Relaxed structures from a DFT study of an O vacancy holding one H in amorphous In-Ga-Zn oxide (In:Ga:Zn = 1:3:6)

They can include metastable forms and reference structures, such as a clean host or a free molecule. Learned potentials proposed many of the starting structures, and made any amorphous part.

A periodic cell (Ga21HIn7O83Zn42, charge +1), relaxed in HSE06:
154
Lattice="12.4726 0 0 0 12.4726 0 0 0 12.4726" pbc="T T T"
Zn 1.948 1.97 0.076
O 11.882 5.676 0.177
O 2.615 5.893 0.191
O 7.072 8.557 0.174
O 5.771 11.424 0.237
Zn 9.706 11.855 0.294
Ga 2.51 9.305 0.403
O 8.351 0.832 0.474
Ga 10.02 6.24 0.523
Zn 12.071 8.912 0.604
O 11.597 10.85 0.63
Ga 8.87 8.987 0.657
O 3.59 0.947 0.816
O 11.041 2.459 0.87
O 7.277 3.771 0.922
In 9.032 2.844 1.098
O 4.549 3.736 1.348
Zn 7.053 12.296 1.433
Zn 12.03 0.738 1.48
O 1.504 3.257 1.525
Ga 5.978 4.893 1.535
Zn 2.861 4.689 1.628
In 12.044 4.277 1.734
O 9.933 4.806 1.79
O 8.759 7.262 1.762
O 9.067 10.266 1.944
Zn 2.436 11.679 1.903
Ga 4.461 2.06 2.026
O 2.086 9.68 2.13
Zn 6.924 7.78 2.198
O 6.108 1.419 2.34
O 10.468 0.049 2.375
O 11.603 8.882 2.445
Ga 10.911 10.63 2.435
O 1.059 0.345 2.602
O 6.095 6.127 2.796
O 0.469 6.161 2.847
O 5.454 8.824 2.815
Zn 9.007 5.878 3.195
O 6.931 11.56 3.248
O 3.898 11.522 3.274
O 3.414 5.189 3.44
In 1.241 2.185 3.451
Ga 5.361 10.487 3.468
O 3.481 2.066 3.616
O 12.019 3.406 3.589
Ga 11.951 7.53 3.56
Zn 4.704 7.102 3.736
Zn 2.17 8.89 3.768
Zn 8.47 10.261 3.846
Ga 6.831 0.942 3.936
O 8.465 1.738 4.096
Zn 1.903 6.101 4.154
O 10.698 10.74 4.271
In 9.96 0.26 4.412
O 8.086 4.775 4.441
O 10.581 6.571 4.358
Zn 3.868 0.393 4.612
Zn 3.653 3.729 4.564
O 8.103 8.535 4.588
Zn 11.648 4.894 4.793
O 3.111 7.604 4.763
O 0.532 8.433 4.874
Zn 8.931 3.203 5.289
O 5.63 10.231 5.338
O 5.709 0.858 5.385
O 1.165 2.002 5.465
O 5.795 7.201 5.482
Zn 11.979 9.995 5.495
O 8.427 11.515 5.509
Zn 9.572 7.659 5.612
O 0.8 5.541 5.735
Ga 6.693 8.762 5.773
In 7.044 5.575 5.956
O 10.593 0.992 6.136
O 10.634 3.878 6.091
Zn 6.71 11.786 6.208
Zn 11.902 2.427 6.303
Zn 1.373 0.388 6.449
O 3.344 3.73 6.37
O 3.237 12.163 6.371
O 10.552 9.054 6.532
Zn 1.123 7.439 6.585
Zn 4.217 7.023 6.709
Zn 4.215 10.476 6.753
O 0.381 11.188 6.751
H 8.102 3.754 6.886
Zn 9.096 10.363 6.869
Ga 1.88 4.655 6.952
O 8.653 6.516 7.004
Zn 4.578 0.763 7.278
Zn 9.546 4.721 7.449
O 5.594 5.453 7.383
O 7.597 9.142 7.355
O 2.576 6.339 7.512
O 4.396 8.79 7.544
Zn 11.314 12.377 7.559
Zn 4.714 3.824 7.71
O 0.147 1.328 7.824
O 5.616 11.611 7.778
O 0.441 8.579 8.007
Ga 11.171 9.217 8.306
Zn 1.249 10.515 8.348
O 4.918 2.102 8.444
Ga 8.235 7.73 8.411
O 10.226 10.989 8.382
O 1.276 4.007 8.532
O 9.863 8.185 9.119
O 10.276 4.826 9.171
Zn 2.743 5.659 9.447
Zn 5.872 5.666 9.358
Ga 4.26 8.728 9.358
In 1.113 1.959 9.466
Zn 12.177 4.748 9.579
O 7.057 7.185 9.644
O 2.596 9.587 9.587
Ga 5.984 11.521 9.558
O 1.254 12.09 9.623
O 4.272 4.38 9.721
O 7.221 4.23 9.949
O 7.541 12.368 9.94
O 4.157 7.025 9.983
Zn 1.018 8.307 9.951
Zn 9.279 11.54 10.017
Ga 4.361 2.56 10.12
O 0.96 6.284 10.198
O 11.993 9.717 10.169
O 5.584 9.808 10.215
O 4.471 12.322 10.336
Ga 8.994 4.419 10.398
O 12.17 3.035 10.519
Zn 2.842 11.351 10.49
O 2.716 2.115 10.747
Zn 10.256 8.97 10.792
O 10.597 0.188 11.023
Zn 7.766 1.415 11.096
O 9.266 2.762 11.273
In 0.051 11.532 11.293
O 5.694 2.002 11.393
Ga 11.112 1.955 11.498
Zn 7.304 6.864 11.53
Zn 6.41 3.901 11.642
O 8.92 5.791 11.628
O 9.071 10.288 11.627
Zn 4.184 6.742 11.923
Ga 4.828 0.419 12.037
O 0.348 0.96 12.149
Ga 0.988 6.362 12.06
O 1.133 8.251 12.141
Ga 5.698 9.668 12.087
O 5.819 5.766 12.303
O 2.14 11.022 12.287
O 4.164 8.696 12.42
O 10.391 8.043 12.461
